Relaxed surfaces of Mn13Al11Cu4Te32 (P-4)

Miller indices refer to the conventional cell with roughly a = 8.6 Å, c = 24.6 Å. A slab's termination, or an adsorbate's site, needn't be the most stable one. Unless it was free, the lattice is the bulk crystal's, which may come from another functional.

A (001) slab (11 Al, 4 Cu, 13 Mn and 32 Te atoms, net moment 4 μB), relaxed in r2SCAN with the first 42 atoms held:
60
Lattice="8.6582 0 0 0 8.6582 0 0 0 38.7599" pbc="T T F"
Te 6.506 4.267 11.737
Te 2.153 4.391 11.737
Te 6.443 0.074 11.785
Te 2.215 8.585 11.785
Al 2.207 2.141 13.236
Al 6.451 6.518 13.236
Te 8.587 2.187 14.514
Te 0.071 6.471 14.514
Te 4.451 2.165 14.559
Te 4.207 6.493 14.559
Al 0 0 15.999
Cu 4.329 0 15.982
Cu 0 4.329 15.981
Al 4.329 4.329 16.054
Te 6.464 0.015 17.49
Te 2.118 4.342 17.513
Te 6.54 4.316 17.513
Te 2.194 8.643 17.49
Mn 2.161 2.157 19.134
Mn 6.497 6.501 19.134
Mn 6.496 2.159 19.155
Mn 2.163 6.5 19.155
Te 0.003 2.168 20.788
Te 4.324 2.16 20.783
Te 4.335 6.498 20.783
Te 8.655 6.49 20.788
Mn 0 0 22.428
Mn 4.329 0 22.426
Mn 0 4.329 22.43
Mn 4.329 4.329 22.428
Te 6.49 0.003 24.068
Te 2.16 4.335 24.073
Te 6.498 4.324 24.073
Te 2.168 8.655 24.068
Mn 2.159 2.163 25.701
Mn 6.501 2.161 25.722
Mn 2.157 6.497 25.722
Mn 6.5 6.496 25.701
Te 4.316 2.118 27.343
Te 4.342 6.54 27.343
Te 0.015 2.194 27.366
Te 8.643 6.464 27.366
Te 8.325 5.938 8.355
Te 0.013 2.023 8.598
Te 4.367 2.435 8.601
Al 6.665 3.737 8.636
Te 4.036 6.629 8.583
Mn 8.563 8.296 10.13
Al 0.187 4.144 10.155
Al 4.263 4.6 10.18
Al 4.334 8.648 10.231
Al 8.408 0.08 28.936
Al 4.537 4.248 28.907
Cu 0.025 4.314 28.948
Cu 4.214 8.639 28.958
Al 2.193 6.551 29.182
Te 1.969 0.099 30.403
Te 2.316 4.309 30.355
Te 6.608 4.734 30.385
Te 6.326 8.251 30.397

A (001) slab (11 Al, 4 Cu, 13 Mn and 32 Te atoms, net moment 5.1 μB), relaxed in r2SCAN with the first 38 atoms held:
60
Lattice="8.6582 0 0 0 8.6582 0 0 0 37.3083" pbc="T T F"
Al 2.207 2.141 11.785
Al 6.451 6.518 11.785
Te 4.451 2.165 13.107
Te 8.587 2.187 13.062
Te 0.071 6.471 13.062
Te 4.207 6.493 13.107
Al 0 0 14.548
Cu 4.329 0 14.53
Cu 0 4.329 14.529
Al 4.329 4.329 14.602
Te 6.464 0.015 16.039
Te 2.194 8.643 16.039
Te 2.118 4.342 16.062
Te 6.54 4.316 16.062
Mn 2.161 2.157 17.683
Mn 6.496 2.159 17.704
Mn 2.163 6.5 17.704
Mn 6.497 6.501 17.683
Te 0.003 2.168 19.337
Te 4.324 2.16 19.332
Te 4.335 6.498 19.332
Te 8.655 6.49 19.337
Mn 0 0 20.977
Mn 4.329 0 20.975
Mn 0 4.329 20.978
Mn 4.329 4.329 20.977
Te 6.49 0.003 22.616
Te 2.16 4.335 22.622
Te 6.498 4.324 22.622
Te 2.168 8.655 22.616
Mn 2.159 2.163 24.25
Mn 6.5 6.496 24.25
Mn 6.501 2.161 24.27
Mn 2.157 6.497 24.27
Te 4.316 2.118 25.891
Te 0.015 2.194 25.914
Te 4.342 6.54 25.891
Te 8.643 6.464 25.914
Te 8.105 2.225 7.128
Te 0.554 6.433 7.128
Te 4.713 2.167 7.216
Te 3.945 6.491 7.216
Mn 0 0 8.62
Al 0 4.329 8.622
Al 4.329 4.329 8.734
Al 4.329 0 8.774
Te 6.469 0.02 10.291
Te 2.138 4.336 10.276
Te 6.521 4.322 10.276
Te 2.189 8.638 10.291
Al 4.329 4.329 27.338
Al 0 0 27.417
Cu 4.329 0 27.411
Cu 0 4.329 27.563
Te 6.481 0.056 28.907
Al 7.659 2.386 28.923
Al 0.999 6.272 28.923
Te 2.177 8.602 28.907
Te 2.264 4.02 28.995
Te 6.394 4.638 28.995
